Relaxed surfaces of Re3Mo25 (Amm2)

Miller indices refer to the conventional cell with roughly a = 62.1 Å, b = 3.1 Å, c = 4.5 Å. A slab's termination, or an adsorbate's site, needn't be the most stable one. Unless it was free, the lattice is the bulk crystal's, which may come from another functional.

A (100) slab (25 Mo and 3 Re atoms), relaxed in r2SCAN with the first 24 atoms held:
28
Lattice="2.7309 0 0 -0.9275 2.5686 0 0 0 74.5018" pbc="T T F"
Mo -0.463 2.242 11.612
Mo 1.354 0.967 13.836
Mo -0.478 2.253 16.063
Mo 1.353 0.967 18.289
Mo -0.474 2.25 20.515
Mo 1.356 0.966 22.739
Mo -0.473 2.249 24.964
Mo 1.357 0.965 27.19
Mo -0.471 2.248 29.415
Mo 1.358 0.964 31.64
Mo -0.471 2.248 33.865
Mo 1.359 0.963 36.09
Mo -0.47 2.247 38.316
Mo 1.359 0.963 40.541
Mo -0.471 2.248 42.766
Mo 1.358 0.964 44.991
Mo -0.471 2.248 47.217
Mo 1.357 0.965 49.442
Mo -0.473 2.249 51.667
Mo 1.356 0.966 53.892
Mo -0.474 2.25 56.116
Mo 1.353 0.967 58.342
Mo -0.478 2.253 60.568
Mo 1.354 0.967 62.795
Re 2.659 0.051 7.385
Re 1.352 0.968 9.415
Mo -0.477 2.252 65.051
Re 1.352 0.968 67.132

A (100) slab with H2O added as an adsorbate (2 H, 100 Mo, 1 O and 12 Re atoms), relaxed in r2SCAN with the first 104 atoms held:
115
Lattice="5.4619 0 0 -1.8551 5.1372 0 0 0 74.5018" pbc="T T F"
Re 1.352 0.968 6.12
Re 4.083 0.968 6.12
Re 0.425 3.537 6.12
Re 3.155 3.537 6.12
Mo -0.477 2.252 8.201
Mo 2.254 2.252 8.201
Mo -1.404 4.821 8.201
Mo 1.327 4.821 8.201
Mo 1.354 0.967 10.457
Mo 4.085 0.967 10.457
Mo 0.427 3.535 10.457
Mo 3.158 3.535 10.457
Mo -0.478 2.253 12.684
Mo 2.253 2.253 12.684
Mo -1.405 4.821 12.684
Mo 1.326 4.821 12.684
Mo 1.353 0.967 14.909
Mo 4.084 0.967 14.909
Mo 0.426 3.536 14.909
Mo 3.157 3.536 14.909
Mo -0.474 2.25 17.136
Mo 2.257 2.25 17.136
Mo -1.402 4.819 17.136
Mo 1.329 4.819 17.136
Mo 1.356 0.966 19.36
Mo 4.086 0.966 19.36
Mo 0.428 3.534 19.36
Mo 3.159 3.534 19.36
Mo -0.473 2.249 21.585
Mo 2.258 2.249 21.585
Mo -1.4 4.818 21.585
Mo 1.331 4.818 21.585
Mo 1.357 0.965 23.81
Mo 4.088 0.965 23.81
Mo 0.43 3.533 23.81
Mo 3.16 3.533 23.81
Mo -0.471 2.248 26.035
Mo 2.259 2.248 26.035
Mo -1.399 4.817 26.035
Mo 1.332 4.817 26.035
Mo 1.358 0.964 28.261
Mo 4.089 0.964 28.261
Mo 0.431 3.532 28.261
Mo 3.162 3.532 28.261
Mo -0.471 2.248 30.486
Mo 2.26 2.248 30.486
Mo -1.398 4.816 30.486
Mo 1.333 4.816 30.486
Mo 1.359 0.963 32.711
Mo 4.09 0.963 32.711
Mo 0.431 3.532 32.711
Mo 3.162 3.532 32.711
Mo -0.47 2.247 34.936
Mo 2.261 2.247 34.936
Mo -1.398 4.816 34.936
Mo 1.333 4.816 34.936
Mo 1.359 0.963 37.161
Mo 4.09 0.963 37.161
Mo 0.431 3.532 37.161
Mo 3.162 3.532 37.161
Mo -0.471 2.248 39.387
Mo 2.26 2.248 39.387
Mo -1.398 4.816 39.387
Mo 1.333 4.816 39.387
Mo 1.358 0.964 41.612
Mo 4.089 0.964 41.612
Mo 0.431 3.532 41.612
Mo 3.162 3.532 41.612
Mo -0.471 2.248 43.837
Mo 2.259 2.248 43.837
Mo -1.399 4.817 43.837
Mo 1.332 4.817 43.837
Mo 1.357 0.965 46.062
Mo 4.088 0.965 46.062
Mo 0.43 3.533 46.062
Mo 3.16 3.533 46.062
Mo -0.473 2.249 48.288
Mo 2.258 2.249 48.288
Mo -1.4 4.818 48.288
Mo 1.331 4.818 48.288
Mo 1.356 0.966 50.513
Mo 4.086 0.966 50.513
Mo 0.428 3.534 50.513
Mo 3.159 3.534 50.513
Mo -0.474 2.25 52.737
Mo 2.257 2.25 52.737
Mo -1.402 4.819 52.737
Mo 1.329 4.819 52.737
Mo 1.353 0.967 54.963
Mo 4.084 0.967 54.963
Mo 0.426 3.536 54.963
Mo 3.157 3.536 54.963
Mo -0.478 2.253 57.188
Mo 2.253 2.253 57.188
Mo -1.405 4.821 57.188
Mo 1.326 4.821 57.188
Mo 1.354 0.967 59.415
Mo 4.085 0.967 59.415
Mo 0.427 3.535 59.415
Mo 3.158 3.535 59.415
Mo -0.463 2.242 61.64
Mo 2.268 2.242 61.64
Mo -1.39 4.811 61.64
Mo 1.341 4.811 61.64
Re 1.363 0.956 63.798
Re 3.162 3.532 63.797
Re 4.096 0.995 63.882
Re 0.406 3.515 63.891
Re 5.396 0.041 65.846
Re 1.748 2.618 65.847
Re 2.681 0.041 65.891
Re 4.474 2.61 65.95
O -0.881 2.616 68.286
H -0.313 1.843 68.422
H -0.292 3.38 68.389

A (100) slab with H2O added as an adsorbate (2 H, 100 Mo, 1 O and 12 Re atoms), relaxed in r2SCAN with the first 104 atoms held:
115
Lattice="5.4619 0 0 -1.8551 5.1372 0 0 0 74.5018" pbc="T T F"
Re 2.659 0.051 6.135
Re 5.39 0.051 6.135
Re 1.731 2.619 6.135
Re 4.462 2.619 6.135
Re 1.352 0.968 8.165
Re 4.083 0.968 8.165
Re 0.425 3.536 8.165
Re 3.156 3.536 8.165
Mo -0.463 2.242 10.362
Mo 2.268 2.242 10.362
Mo -1.39 4.811 10.362
Mo 1.341 4.811 10.362
Mo 1.354 0.967 12.586
Mo 4.085 0.967 12.586
Mo 0.427 3.535 12.586
Mo 3.158 3.535 12.586
Mo -0.478 2.253 14.813
Mo 2.253 2.253 14.813
Mo -1.405 4.821 14.813
Mo 1.326 4.821 14.813
Mo 1.353 0.967 17.039
Mo 4.084 0.967 17.039
Mo 0.426 3.536 17.039
Mo 3.157 3.536 17.039
Mo -0.474 2.25 19.265
Mo 2.257 2.25 19.265
Mo -1.402 4.819 19.265
Mo 1.329 4.819 19.265
Mo 1.356 0.966 21.489
Mo 4.086 0.966 21.489
Mo 0.428 3.534 21.489
Mo 3.159 3.534 21.489
Mo -0.473 2.249 23.714
Mo 2.258 2.249 23.714
Mo -1.4 4.818 23.714
Mo 1.331 4.818 23.714
Mo 1.357 0.965 25.94
Mo 4.088 0.965 25.94
Mo 0.43 3.533 25.94
Mo 3.16 3.533 25.94
Mo -0.471 2.248 28.165
Mo 2.259 2.248 28.165
Mo -1.399 4.817 28.165
Mo 1.332 4.817 28.165
Mo 1.358 0.964 30.39
Mo 4.089 0.964 30.39
Mo 0.431 3.532 30.39
Mo 3.162 3.532 30.39
Mo -0.471 2.248 32.615
Mo 2.26 2.248 32.615
Mo -1.398 4.816 32.615
Mo 1.333 4.816 32.615
Mo 1.359 0.963 34.84
Mo 4.09 0.963 34.84
Mo 0.431 3.532 34.84
Mo 3.162 3.532 34.84
Mo -0.47 2.247 37.066
Mo 2.261 2.247 37.066
Mo -1.398 4.816 37.066
Mo 1.333 4.816 37.066
Mo 1.359 0.963 39.291
Mo 4.09 0.963 39.291
Mo 0.431 3.532 39.291
Mo 3.162 3.532 39.291
Mo -0.471 2.248 41.516
Mo 2.26 2.248 41.516
Mo -1.398 4.816 41.516
Mo 1.333 4.816 41.516
Mo 1.358 0.964 43.741
Mo 4.089 0.964 43.741
Mo 0.431 3.532 43.741
Mo 3.162 3.532 43.741
Mo -0.471 2.248 45.967
Mo 2.259 2.248 45.967
Mo -1.399 4.817 45.967
Mo 1.332 4.817 45.967
Mo 1.357 0.965 48.192
Mo 4.088 0.965 48.192
Mo 0.43 3.533 48.192
Mo 3.16 3.533 48.192
Mo -0.473 2.249 50.417
Mo 2.258 2.249 50.417
Mo -1.4 4.818 50.417
Mo 1.331 4.818 50.417
Mo 1.356 0.966 52.642
Mo 4.086 0.966 52.642
Mo 0.428 3.534 52.642
Mo 3.159 3.534 52.642
Mo -0.474 2.25 54.866
Mo 2.257 2.25 54.866
Mo -1.402 4.819 54.866
Mo 1.329 4.819 54.866
Mo 1.353 0.967 57.092
Mo 4.084 0.967 57.092
Mo 0.426 3.536 57.092
Mo 3.157 3.536 57.092
Mo -0.478 2.253 59.318
Mo 2.253 2.253 59.318
Mo -1.405 4.821 59.318
Mo 1.326 4.821 59.318
Mo 1.354 0.967 61.545
Mo 4.085 0.967 61.545
Mo 0.427 3.535 61.545
Mo 3.158 3.535 61.545
Mo -0.476 2.248 63.813
Mo 2.268 2.238 63.797
Mo -1.421 4.829 63.803
Mo 1.326 4.814 63.803
Re 1.393 1.032 65.857
Re 0.384 3.478 65.911
Re 3.198 3.579 65.859
Re 4.028 0.919 65.971
O 4.196 0.941 68.289
H 4.742 0.152 68.429
H 4.809 1.69 68.369

A (100) slab (100 Mo and 12 Re atoms), relaxed in r2SCAN with the first 104 atoms held:
112
Lattice="5.4619 0 0 -1.8551 5.1372 0 0 0 74.5018" pbc="T T F"
Re 1.352 0.968 6.12
Re 4.083 0.968 6.12
Re 0.425 3.537 6.12
Re 3.155 3.537 6.12
Mo -0.477 2.252 8.201
Mo 2.254 2.252 8.201
Mo -1.404 4.821 8.201
Mo 1.327 4.821 8.201
Mo 1.354 0.967 10.457
Mo 4.085 0.967 10.457
Mo 0.427 3.535 10.457
Mo 3.158 3.535 10.457
Mo -0.478 2.253 12.684
Mo 2.253 2.253 12.684
Mo -1.405 4.821 12.684
Mo 1.326 4.821 12.684
Mo 1.353 0.967 14.909
Mo 4.084 0.967 14.909
Mo 0.426 3.536 14.909
Mo 3.157 3.536 14.909
Mo -0.474 2.25 17.136
Mo 2.257 2.25 17.136
Mo -1.402 4.819 17.136
Mo 1.329 4.819 17.136
Mo 1.356 0.966 19.36
Mo 4.086 0.966 19.36
Mo 0.428 3.534 19.36
Mo 3.159 3.534 19.36
Mo -0.473 2.249 21.585
Mo 2.258 2.249 21.585
Mo -1.4 4.818 21.585
Mo 1.331 4.818 21.585
Mo 1.357 0.965 23.81
Mo 4.088 0.965 23.81
Mo 0.43 3.533 23.81
Mo 3.16 3.533 23.81
Mo -0.471 2.248 26.035
Mo 2.259 2.248 26.035
Mo -1.399 4.817 26.035
Mo 1.332 4.817 26.035
Mo 1.358 0.964 28.261
Mo 4.089 0.964 28.261
Mo 0.431 3.532 28.261
Mo 3.162 3.532 28.261
Mo -0.471 2.248 30.486
Mo 2.26 2.248 30.486
Mo -1.398 4.816 30.486
Mo 1.333 4.816 30.486
Mo 1.359 0.963 32.711
Mo 4.09 0.963 32.711
Mo 0.431 3.532 32.711
Mo 3.162 3.532 32.711
Mo -0.47 2.247 34.936
Mo 2.261 2.247 34.936
Mo -1.398 4.816 34.936
Mo 1.333 4.816 34.936
Mo 1.359 0.963 37.161
Mo 4.09 0.963 37.161
Mo 0.431 3.532 37.161
Mo 3.162 3.532 37.161
Mo -0.471 2.248 39.387
Mo 2.26 2.248 39.387
Mo -1.398 4.816 39.387
Mo 1.333 4.816 39.387
Mo 1.358 0.964 41.612
Mo 4.089 0.964 41.612
Mo 0.431 3.532 41.612
Mo 3.162 3.532 41.612
Mo -0.471 2.248 43.837
Mo 2.259 2.248 43.837
Mo -1.399 4.817 43.837
Mo 1.332 4.817 43.837
Mo 1.357 0.965 46.062
Mo 4.088 0.965 46.062
Mo 0.43 3.533 46.062
Mo 3.16 3.533 46.062
Mo -0.473 2.249 48.288
Mo 2.258 2.249 48.288
Mo -1.4 4.818 48.288
Mo 1.331 4.818 48.288
Mo 1.356 0.966 50.513
Mo 4.086 0.966 50.513
Mo 0.428 3.534 50.513
Mo 3.159 3.534 50.513
Mo -0.474 2.25 52.737
Mo 2.257 2.25 52.737
Mo -1.402 4.819 52.737
Mo 1.329 4.819 52.737
Mo 1.353 0.967 54.963
Mo 4.084 0.967 54.963
Mo 0.426 3.536 54.963
Mo 3.157 3.536 54.963
Mo -0.478 2.253 57.188
Mo 2.253 2.253 57.188
Mo -1.405 4.821 57.188
Mo 1.326 4.821 57.188
Mo 1.354 0.967 59.415
Mo 4.085 0.967 59.415
Mo 0.427 3.535 59.415
Mo 3.158 3.535 59.415
Mo -0.463 2.242 61.64
Mo 2.268 2.242 61.64
Mo -1.39 4.811 61.64
Mo 1.341 4.811 61.64
Re 1.348 0.971 63.836
Re 4.079 0.97 63.838
Re 0.42 3.54 63.837
Re 3.152 3.539 63.835
Re 2.651 0.056 65.872
Re 5.382 0.055 65.872
Re 1.724 2.625 65.872
Re 4.455 2.624 65.872

A (100) slab with NH3 added as an adsorbate (3 H, 100 Mo, 1 N and 12 Re atoms), relaxed in r2SCAN with the first 104 atoms held:
116
Lattice="5.4619 0 0 -1.8551 5.1372 0 0 0 74.5018" pbc="T T F"
Re 2.659 0.051 6.135
Re 5.39 0.051 6.135
Re 1.731 2.619 6.135
Re 4.462 2.619 6.135
Re 1.352 0.968 8.165
Re 4.083 0.968 8.165
Re 0.425 3.536 8.165
Re 3.156 3.536 8.165
Mo -0.463 2.242 10.362
Mo 2.268 2.242 10.362
Mo -1.39 4.811 10.362
Mo 1.341 4.811 10.362
Mo 1.354 0.967 12.586
Mo 4.085 0.967 12.586
Mo 0.427 3.535 12.586
Mo 3.158 3.535 12.586
Mo -0.478 2.253 14.813
Mo 2.253 2.253 14.813
Mo -1.405 4.821 14.813
Mo 1.326 4.821 14.813
Mo 1.353 0.967 17.039
Mo 4.084 0.967 17.039
Mo 0.426 3.536 17.039
Mo 3.157 3.536 17.039
Mo -0.474 2.25 19.265
Mo 2.257 2.25 19.265
Mo -1.402 4.819 19.265
Mo 1.329 4.819 19.265
Mo 1.356 0.966 21.489
Mo 4.086 0.966 21.489
Mo 0.428 3.534 21.489
Mo 3.159 3.534 21.489
Mo -0.473 2.249 23.714
Mo 2.258 2.249 23.714
Mo -1.4 4.818 23.714
Mo 1.331 4.818 23.714
Mo 1.357 0.965 25.94
Mo 4.088 0.965 25.94
Mo 0.43 3.533 25.94
Mo 3.16 3.533 25.94
Mo -0.471 2.248 28.165
Mo 2.259 2.248 28.165
Mo -1.399 4.817 28.165
Mo 1.332 4.817 28.165
Mo 1.358 0.964 30.39
Mo 4.089 0.964 30.39
Mo 0.431 3.532 30.39
Mo 3.162 3.532 30.39
Mo -0.471 2.248 32.615
Mo 2.26 2.248 32.615
Mo -1.398 4.816 32.615
Mo 1.333 4.816 32.615
Mo 1.359 0.963 34.84
Mo 4.09 0.963 34.84
Mo 0.431 3.532 34.84
Mo 3.162 3.532 34.84
Mo -0.47 2.247 37.066
Mo 2.261 2.247 37.066
Mo -1.398 4.816 37.066
Mo 1.333 4.816 37.066
Mo 1.359 0.963 39.291
Mo 4.09 0.963 39.291
Mo 0.431 3.532 39.291
Mo 3.162 3.532 39.291
Mo -0.471 2.248 41.516
Mo 2.26 2.248 41.516
Mo -1.398 4.816 41.516
Mo 1.333 4.816 41.516
Mo 1.358 0.964 43.741
Mo 4.089 0.964 43.741
Mo 0.431 3.532 43.741
Mo 3.162 3.532 43.741
Mo -0.471 2.248 45.967
Mo 2.259 2.248 45.967
Mo -1.399 4.817 45.967
Mo 1.332 4.817 45.967
Mo 1.357 0.965 48.192
Mo 4.088 0.965 48.192
Mo 0.43 3.533 48.192
Mo 3.16 3.533 48.192
Mo -0.473 2.249 50.417
Mo 2.258 2.249 50.417
Mo -1.4 4.818 50.417
Mo 1.331 4.818 50.417
Mo 1.356 0.966 52.642
Mo 4.086 0.966 52.642
Mo 0.428 3.534 52.642
Mo 3.159 3.534 52.642
Mo -0.474 2.25 54.866
Mo 2.257 2.25 54.866
Mo -1.402 4.819 54.866
Mo 1.329 4.819 54.866
Mo 1.353 0.967 57.092
Mo 4.084 0.967 57.092
Mo 0.426 3.536 57.092
Mo 3.157 3.536 57.092
Mo -0.478 2.253 59.318
Mo 2.253 2.253 59.318
Mo -1.405 4.821 59.318
Mo 1.326 4.821 59.318
Mo 1.354 0.967 61.545
Mo 4.085 0.967 61.545
Mo 0.427 3.535 61.545
Mo 3.158 3.535 61.545
Mo 2.276 2.236 63.8
Mo -0.475 2.25 63.807
Mo -1.425 4.834 63.802
Mo 1.322 4.811 63.798
Re 1.388 1.03 65.861
Re 0.38 3.475 65.911
Re 3.199 3.585 65.861
Re 4.039 0.909 65.991
N 4.082 0.886 68.231
H 4.994 0.569 68.541
H 3.364 0.255 68.572
H 3.912 1.824 68.577

A (100) slab with NH3 added as an adsorbate (3 H, 100 Mo, 1 N and 12 Re atoms), relaxed in r2SCAN with the first 104 atoms held:
116
Lattice="5.4619 0 0 -1.8551 5.1372 0 0 0 74.5018" pbc="T T F"
Re 1.352 0.968 6.12
Re 4.083 0.968 6.12
Re 0.425 3.537 6.12
Re 3.155 3.537 6.12
Mo -0.477 2.252 8.201
Mo 2.254 2.252 8.201
Mo -1.404 4.821 8.201
Mo 1.327 4.821 8.201
Mo 1.354 0.967 10.457
Mo 4.085 0.967 10.457
Mo 0.427 3.535 10.457
Mo 3.158 3.535 10.457
Mo -0.478 2.253 12.684
Mo 2.253 2.253 12.684
Mo -1.405 4.821 12.684
Mo 1.326 4.821 12.684
Mo 1.353 0.967 14.909
Mo 4.084 0.967 14.909
Mo 0.426 3.536 14.909
Mo 3.157 3.536 14.909
Mo -0.474 2.25 17.136
Mo 2.257 2.25 17.136
Mo -1.402 4.819 17.136
Mo 1.329 4.819 17.136
Mo 1.356 0.966 19.36
Mo 4.086 0.966 19.36
Mo 0.428 3.534 19.36
Mo 3.159 3.534 19.36
Mo -0.473 2.249 21.585
Mo 2.258 2.249 21.585
Mo -1.4 4.818 21.585
Mo 1.331 4.818 21.585
Mo 1.357 0.965 23.81
Mo 4.088 0.965 23.81
Mo 0.43 3.533 23.81
Mo 3.16 3.533 23.81
Mo -0.471 2.248 26.035
Mo 2.259 2.248 26.035
Mo -1.399 4.817 26.035
Mo 1.332 4.817 26.035
Mo 1.358 0.964 28.261
Mo 4.089 0.964 28.261
Mo 0.431 3.532 28.261
Mo 3.162 3.532 28.261
Mo -0.471 2.248 30.486
Mo 2.26 2.248 30.486
Mo -1.398 4.816 30.486
Mo 1.333 4.816 30.486
Mo 1.359 0.963 32.711
Mo 4.09 0.963 32.711
Mo 0.431 3.532 32.711
Mo 3.162 3.532 32.711
Mo -0.47 2.247 34.936
Mo 2.261 2.247 34.936
Mo -1.398 4.816 34.936
Mo 1.333 4.816 34.936
Mo 1.359 0.963 37.161
Mo 4.09 0.963 37.161
Mo 0.431 3.532 37.161
Mo 3.162 3.532 37.161
Mo -0.471 2.248 39.387
Mo 2.26 2.248 39.387
Mo -1.398 4.816 39.387
Mo 1.333 4.816 39.387
Mo 1.358 0.964 41.612
Mo 4.089 0.964 41.612
Mo 0.431 3.532 41.612
Mo 3.162 3.532 41.612
Mo -0.471 2.248 43.837
Mo 2.259 2.248 43.837
Mo -1.399 4.817 43.837
Mo 1.332 4.817 43.837
Mo 1.357 0.965 46.062
Mo 4.088 0.965 46.062
Mo 0.43 3.533 46.062
Mo 3.16 3.533 46.062
Mo -0.473 2.249 48.288
Mo 2.258 2.249 48.288
Mo -1.4 4.818 48.288
Mo 1.331 4.818 48.288
Mo 1.356 0.966 50.513
Mo 4.086 0.966 50.513
Mo 0.428 3.534 50.513
Mo 3.159 3.534 50.513
Mo -0.474 2.25 52.737
Mo 2.257 2.25 52.737
Mo -1.402 4.819 52.737
Mo 1.329 4.819 52.737
Mo 1.353 0.967 54.963
Mo 4.084 0.967 54.963
Mo 0.426 3.536 54.963
Mo 3.157 3.536 54.963
Mo -0.478 2.253 57.188
Mo 2.253 2.253 57.188
Mo -1.405 4.821 57.188
Mo 1.326 4.821 57.188
Mo 1.354 0.967 59.415
Mo 4.085 0.967 59.415
Mo 0.427 3.535 59.415
Mo 3.158 3.535 59.415
Mo -0.463 2.242 61.64
Mo 2.268 2.242 61.64
Mo -1.39 4.811 61.64
Mo 1.341 4.811 61.64
Re 1.366 0.958 63.797
Re 3.165 3.53 63.797
Re 4.093 0.998 63.884
Re 0.399 3.517 63.884
Re 5.394 0.042 65.84
Re 1.741 2.618 65.84
Re 2.686 0.032 65.894
Re 4.485 2.604 65.978
N 4.489 2.601 68.23
H -0.191 2.051 68.57
H 3.622 2.197 68.57
H -0.888 3.553 68.57
